Relaxed structures: I4/mmm In(110) on P63/m Nb3Te4(10-10)

10 cells of In(110) on 3 of Nb3Te4(10-10), with [1-12] along [1-210]; the film is strained by +4.5% and +2.0% in the plane and −5.1% along its normal. The learned potential PET-MAD placed the film on the substrate, for up to three pairs of terminations. DFT then relaxed up to 6 Å on each side of the interface, with the rest of the substrate held and the rest of the film rigid, and the same atoms of each slab alone.

The interface (In50Nb36Te48), relaxed in r2SCAN+rVV10:
134
Lattice="0 10.7519 0 -10.9446 0 0 0 0 40.96" pbc="T T F"
Te -8.206 1.991 6.518
Te -4.557 1.991 6.518
Te -0.909 1.991 6.518
Te -10.031 5.29 6.834
Te -6.383 5.29 6.834
Te -2.735 5.29 6.834
Te -10.032 9.3 7.021
Te -6.384 9.3 7.021
Te -2.735 9.3 7.021
Nb -8.208 7.309 7.753
Nb -4.559 7.309 7.753
Nb -0.911 7.309 7.753
Nb -10.032 1.357 8.485
Nb -6.384 1.357 8.485
Nb -2.736 1.357 8.485
Nb -8.209 3.821 8.599
Nb -4.561 3.821 8.599
Nb -0.913 3.821 8.599
Nb -10.034 8.433 9.714
Nb -6.386 8.433 9.714
Nb -2.738 8.433 9.714
Te -8.207 10.644 10.153
Te -4.559 10.644 10.153
Te -0.911 10.644 10.153
Te -8.211 6.372 10.312
Te -4.563 6.372 10.312
Te -0.914 6.372 10.312
Te -10.032 3.154 10.6
Te -6.383 3.154 10.6
Te -2.735 3.154 10.6
Nb -10.033 0.667 12.298
Nb -6.384 0.667 12.298
Nb -2.736 0.667 12.298
Te -10.033 8.653 12.64
Te -6.384 8.653 12.64
Te -2.736 8.653 12.64
Te -8.208 2.099 13.842
Te -4.56 2.099 13.842
Te -0.912 2.099 13.842
Nb -8.208 10.085 14.184
Nb -4.56 10.085 14.184
Nb -0.912 10.085 14.184
Te -8.208 7.535 15.778
Te -4.56 7.535 15.778
Te -0.912 7.535 15.778
Te -10.033 0 16.345
Te -6.384 0 16.345
Te -2.736 0 16.345
Te -10.033 4.258 16.379
Te -6.384 4.258 16.379
Te -2.736 4.258 16.379
Nb -8.208 2.205 16.848
Nb -4.56 2.205 16.848
Nb -0.912 2.205 16.848
Nb -10.033 6.914 17.791
Nb -6.384 6.914 17.791
Nb -2.736 6.914 17.791
Nb -8.208 9.214 18.003
Nb -4.56 9.214 18.003
Nb -0.912 9.214 18.003
Nb -10.04 3.17 18.944
Nb -6.381 3.171 18.949
Nb -2.733 3.171 18.949
Te -8.21 1.126 19.419
Te -4.559 1.123 19.418
Te -0.914 1.119 19.416
Te -8.211 5.382 19.457
Te -4.56 5.383 19.463
Te -0.912 5.386 19.459
Te -10.031 8.613 20.015
Te -6.387 8.61 20.016
Te -2.736 8.608 20.017
Nb -10.031 6.098 21.626
Nb -6.401 6.068 21.637
Nb -2.723 6.071 21.639
Te -6.388 3.227 21.927
Te -2.724 3.243 21.939
Te -10.055 3.271 21.918
Te -8.201 7.484 23.23
Te -4.582 7.456 23.211
Te -0.919 7.492 23.212
Nb -8.204 4.703 23.362
Nb -4.565 4.673 23.39
Nb -0.915 4.725 23.407
In -6.631 10.457 24.818
In -4.462 2.089 24.95
In -8.497 2.217 24.894
In -2.589 10.163 24.974
In -1.066 2.431 25.162
In -10.276 10.507 25.209
In -9.912 5.56 25.523
In -2.842 5.535 25.563
In -6.358 4.918 25.672
In -5.739 7.88 26.462
In -10.829 8.279 27.172
In -2.854 8.053 27.32
In -4.871 0.043 27.391
In -8.149 9.808 27.449
In -2.025 1.037 27.642
In -6.889 2.48 27.573
In -10.01 2.039 27.701
In -0.741 4.998 27.839
In -4.002 3.91 27.855
In -8.073 6.215 27.864
In -8.22 0.773 29.959
In -4.936 1.848 29.959
In -1.653 2.923 29.959
In -9.314 3.998 29.959
In -6.031 5.074 29.959
In -2.747 6.149 29.959
In -10.408 7.224 29.959
In -7.125 8.299 29.959
In -3.842 9.374 29.959
In -0.558 10.449 29.959
In -2.746 0.767 32.175
In -10.407 1.843 32.175
In -7.124 2.918 32.175
In -3.841 3.993 32.175
In -0.557 5.068 32.175
In -8.219 6.143 32.175
In -4.935 7.218 32.175
In -1.652 8.294 32.175
In -9.313 9.369 32.175
In -6.03 10.444 32.175
In -8.218 0.771 34.392
In -4.935 1.847 34.392
In -1.652 2.922 34.392
In -9.313 3.997 34.392
In -6.029 5.072 34.392
In -2.746 6.147 34.392
In -10.407 7.223 34.392
In -7.124 8.298 34.392
In -3.84 9.373 34.392
In -0.557 10.448 34.392

The strained slab of I4/mmm In(110) alone (In50), relaxed in r2SCAN+rVV10:
50
Lattice="0 10.7519 0 -10.9446 0 0 0 0 22.4" pbc="T T F"
In -8.19 0.791 6.597
In -4.886 1.866 6.605
In -1.614 2.917 6.614
In -9.269 4.006 6.605
In -5.975 5.085 6.606
In -2.698 6.156 6.605
In -10.367 7.22 6.596
In -7.068 8.307 6.601
In -3.795 9.379 6.605
In -0.523 10.452 6.607
In -2.714 0.767 8.913
In -10.366 1.843 8.91
In -7.084 2.927 8.903
In -3.797 4.004 8.911
In -0.511 5.071 8.905
In -8.174 6.152 8.902
In -4.89 7.231 8.91
In -1.606 8.294 8.908
In -9.271 9.37 8.894
In -5.998 10.458 8.896
In -8.18 0.767 11.211
In -4.897 1.842 11.211
In -1.614 2.917 11.211
In -9.275 3.992 11.211
In -5.992 5.067 11.211
In -2.708 6.143 11.211
In -10.369 7.218 11.211
In -7.086 8.293 11.211
In -3.803 9.368 11.211
In -0.519 10.443 11.211
In -2.707 0.761 13.427
In -10.368 1.836 13.427
In -7.085 2.912 13.427
In -3.801 3.987 13.427
In -0.518 5.062 13.427
In -8.179 6.137 13.427
In -4.896 7.212 13.427
In -1.613 8.288 13.427
In -9.274 9.363 13.427
In -5.99 10.438 13.427
In -8.179 0.765 15.644
In -4.896 1.841 15.644
In -1.612 2.916 15.644
In -9.274 3.991 15.644
In -5.99 5.066 15.644
In -2.707 6.141 15.644
In -10.368 7.216 15.644
In -7.085 8.292 15.644
In -3.801 9.367 15.644
In -0.518 10.442 15.644

The interface (In50Nb36Te48), relaxed in r2SCAN+rVV10:
134
Lattice="0 10.7519 0 -10.9446 0 0 0 0 40.96" pbc="T T F"
Te -10.031 3.239 6.51
Te -6.383 3.239 6.51
Te -2.735 3.239 6.51
Nb -10.032 5.915 6.505
Nb -6.384 5.915 6.505
Nb -2.736 5.915 6.505
Te -8.21 7.57 7.771
Te -4.562 7.57 7.771
Te -0.914 7.57 7.771
Nb -8.206 4.706 8.144
Nb -4.558 4.706 8.144
Nb -0.909 4.706 8.144
Te -8.21 2.136 9.773
Te -4.562 2.136 9.773
Te -0.913 2.136 9.773
Te -10.031 5.372 10.335
Te -6.383 5.372 10.335
Te -2.735 5.372 10.335
Te -10.032 9.61 10.35
Te -6.384 9.61 10.35
Te -2.736 9.61 10.35
Nb -8.21 7.571 10.834
Nb -4.562 7.571 10.834
Nb -0.913 7.571 10.834
Nb -10.033 1.538 11.781
Nb -6.384 1.538 11.781
Nb -2.736 1.538 11.781
Nb -8.208 3.838 11.993
Nb -4.56 3.838 11.993
Nb -0.912 3.838 11.993
Nb -10.033 8.547 12.936
Nb -6.384 8.547 12.936
Nb -2.736 8.547 12.936
Te -8.208 0 13.439
Te -4.56 0 13.439
Te -0.912 0 13.439
Te -8.208 6.494 13.405
Te -4.56 6.494 13.405
Te -0.912 6.494 13.405
Te -10.033 3.217 14.006
Te -6.384 3.217 14.006
Te -2.736 3.217 14.006
Nb -10.033 0.667 15.6
Nb -6.384 0.667 15.6
Nb -2.736 0.667 15.6
Te -10.033 8.653 15.942
Te -6.384 8.653 15.942
Te -2.736 8.653 15.942
Te -8.208 2.099 17.144
Te -4.56 2.099 17.144
Te -0.912 2.099 17.144
Nb -8.208 10.085 17.486
Nb -4.56 10.085 17.486
Nb -0.912 10.085 17.486
Te -8.214 7.549 19.099
Te -4.552 7.547 19.126
Te -0.908 7.549 19.118
Te -6.379 0.043 19.637
Te -10.041 0.05 19.635
Te -2.731 0.053 19.635
Te -10.026 4.319 19.62
Te -6.387 4.316 19.599
Te -2.735 4.324 19.61
Nb -8.21 2.259 20.111
Nb -4.564 2.268 20.097
Nb -0.913 2.274 20.105
Nb -10.026 6.903 21.12
Nb -6.41 6.888 21.103
Nb -2.717 6.903 21.134
Nb -8.238 9.287 21.263
Nb -4.531 9.294 21.279
Nb -0.914 9.288 21.285
Nb -10.011 3.262 22.188
Nb -6.366 3.289 22.172
Nb -2.728 3.296 22.177
Te -8.167 1.234 22.727
Te -0.906 1.25 22.735
Te -4.537 1.272 22.741
Te -8.207 5.408 22.846
Te -4.566 5.436 22.845
Te -0.894 5.403 22.857
Te -6.381 8.681 23.214
Te -10.043 8.671 23.26
Te -2.742 8.672 23.279
In -9.809 2.74 25.232
In -6.317 3.251 25.243
In -2.99 3.815 25.288
In -4.667 7.155 25.523
In -2.067 0.871 25.691
In -7.854 6.382 25.701
In -0.091 5.616 25.761
In -8.255 9.612 25.801
In -5.187 10.741 25.799
In -0.925 8.648 26.063
In -10.434 0.38 27.434
In -7.482 1.43 27.518
In -2.529 6.222 27.577
In -0.987 3.219 27.742
In -5.535 5.12 27.677
In -4.228 2.24 27.792
In -8.723 4.259 27.794
In -3.198 9.532 27.92
In -9.711 7.592 28.014
In -6.335 8.524 27.972
In -2.071 1.047 29.994
In -9.732 2.122 29.994
In -6.448 3.197 29.994
In -3.165 4.272 29.994
In -10.826 5.348 29.994
In -7.543 6.423 29.994
In -4.259 7.498 29.994
In -0.976 8.573 29.994
In -8.637 9.648 29.994
In -5.354 10.723 29.994
In -7.542 1.041 32.211
In -4.258 2.116 32.211
In -0.975 3.192 32.211
In -8.636 4.267 32.211
In -5.353 5.342 32.211
In -2.07 6.417 32.211
In -9.731 7.492 32.211
In -6.447 8.568 32.211
In -3.164 9.643 32.211
In -10.825 10.718 32.211
In -2.069 1.045 34.428
In -9.73 2.121 34.428
In -6.447 3.196 34.428
In -3.164 4.271 34.428
In -10.825 5.346 34.428
In -7.542 6.421 34.428
In -4.258 7.497 34.428
In -0.975 8.572 34.428
In -8.636 9.647 34.428
In -5.353 10.722 34.428
